Relaxed surfaces of ZnSiAs2 (R3m)

Miller indices refer to the conventional cell with roughly a = 3.9 Å, c = 19.2 Å. A slab's termination, or an adsorbate's site, needn't be the most stable one. Unless it was free, the lattice is the bulk crystal's, which may come from another functional.

A (0001) slab (4 As, 2 Si and 2 Zn atoms), relaxed in r2SCAN+rVV10 with the first 4 atoms held:
8
Lattice="3.9426 0 0 -1.9713 3.4144 0 0 0 24.2238" pbc="T T F"
As 1.971 1.138 10.229
Zn 0 2.276 10.854
As 0 2.276 13.37
Si 0 0 14.351
As 0 0 6.89
Si 1.971 1.138 7.894
As 0 0 16.705
Zn 1.971 1.138 16.879

A (01-18) slab (28 As, 14 Si and 14 Zn atoms), relaxed in r2SCAN+rVV10 with the first 28 atoms held:
56
Lattice="7.8852 0 0 0 11.1294 0 0 0 27.7329" pbc="T T F"
As 0 1.403 10.945
As 3.943 1.403 10.945
As 0 6.934 10.897
As 3.943 6.934 10.897
Si 1.971 8.429 11.045
Si 5.914 8.429 11.045
Zn 0 11.029 12.765
Zn 3.943 11.029 12.765
As 1.971 4.141 12.861
As 5.914 4.141 12.861
As 1.971 9.739 12.909
As 5.914 9.739 12.909
Si 0 5.636 13.009
Si 3.943 5.636 13.009
Zn 1.971 8.236 14.729
Zn 5.914 8.236 14.729
As 0 1.347 14.824
As 3.943 1.347 14.824
As 0 6.946 14.872
As 3.943 6.946 14.872
Si 1.971 2.843 14.972
Si 5.914 2.843 14.972
Zn 0 5.443 16.692
Zn 3.943 5.443 16.692
As 1.971 4.153 16.836
As 5.914 4.153 16.836
As 1.971 9.683 16.788
As 5.914 9.683 16.788
As 4.039 1.419 7.256
As 7.789 1.419 7.256
As 5.914 5.035 7.302
Si 1.971 2.417 7.894
Si 5.914 2.859 8.227
As 1.971 4.461 8.833
Zn 4.191 5.436 8.898
Zn 7.637 5.436 8.898
As 1.971 9.58 8.905
As 5.914 9.57 8.91
Si 0.001 11.058 9.164
Si 3.942 11.058 9.164
Zn 5.914 2.695 10.652
Zn 1.971 2.758 10.741
Si 0 0.014 16.912
Si 3.943 0.014 16.912
Zn 1.971 2.337 18.337
Zn 5.914 2.336 18.338
As 0 6.868 18.692
As 3.943 6.868 18.692
Si 1.971 8.244 18.817
Si 5.914 8.246 18.817
As 0 1.184 18.942
As 3.943 1.184 18.942
Zn 0.001 10.356 20.34
Zn 3.942 10.356 20.34
As 1.971 9.126 20.963
As 5.914 9.128 20.963

A (11-20) slab (14 As, 7 Si and 7 Zn atoms), relaxed in r2SCAN+rVV10:
28
Lattice="6.7929 0 0 -2.2883 6.4339 0 0 0 25.7677" pbc="T T F"
As 4.486 3.942 6.449
As 2.402 0.814 7.036
Zn -2.095 6.157 7.352
Si 2.687 3.098 7.49
Zn 5.398 3.264 8.727
As 5.685 0.9 8.9
Si 3.529 0.122 8.991
As 1.078 4.087 9.002
As 4.534 4.077 10.84
Zn 6.677 0.035 10.885
As 2.26 0.847 10.957
Si 2.372 3.314 10.951
Si 3.55 0.126 12.884
As 5.708 0.866 12.884
Zn 5.485 3.239 12.884
As 1.083 4.086 12.884
As 2.26 0.847 14.81
Si 2.372 3.314 14.817
Zn 6.677 0.035 14.882
As 4.534 4.077 14.928
Si 3.529 0.122 16.777
As 1.078 4.087 16.766
As 5.685 0.9 16.868
Zn 5.398 3.264 17.04
Si 2.687 3.098 18.278
Zn -2.095 6.157 18.416
As 2.402 0.814 18.731
As 4.486 3.942 19.319

A (1 0 -1 10) slab (14 As, 7 Si and 7 Zn atoms), relaxed in r2SCAN+rVV10 with the first 12 atoms held:
28
Lattice="3.9426 0 0 0 13.0574 0 0 0 27.0691" pbc="T T F"
As 1.971 6.59 11.419
As 0 0.033 11.471
Si 0 2.498 11.731
Zn 1.971 8.88 11.991
As 1.971 3.009 13.144
As 0 9.566 13.093
Si 1.971 5.474 13.405
Zn 0 11.856 13.664
As 0 5.985 14.818
As 1.971 12.543 14.766
Si 0 8.45 15.078
Zn 1.971 1.775 15.338
As 1.971 0.016 7.918
Zn 0 11.372 8.598
Zn 1.971 2.209 8.861
As 0 3.402 9.581
As 1.971 10.186 9.792
Si 1.971 12.49 10.179
Zn 0 5.541 10.628
As 1.971 8.776 16.505
Si 1.971 11.185 16.676
As 0 2.368 16.789
Zn 0 5.484 17.255
Si 1.971 3.193 18.116
As 0 11.391 18.121
Si 0 0.655 18.46
As 1.971 5.406 18.615
As 1.971 1.376 19.696
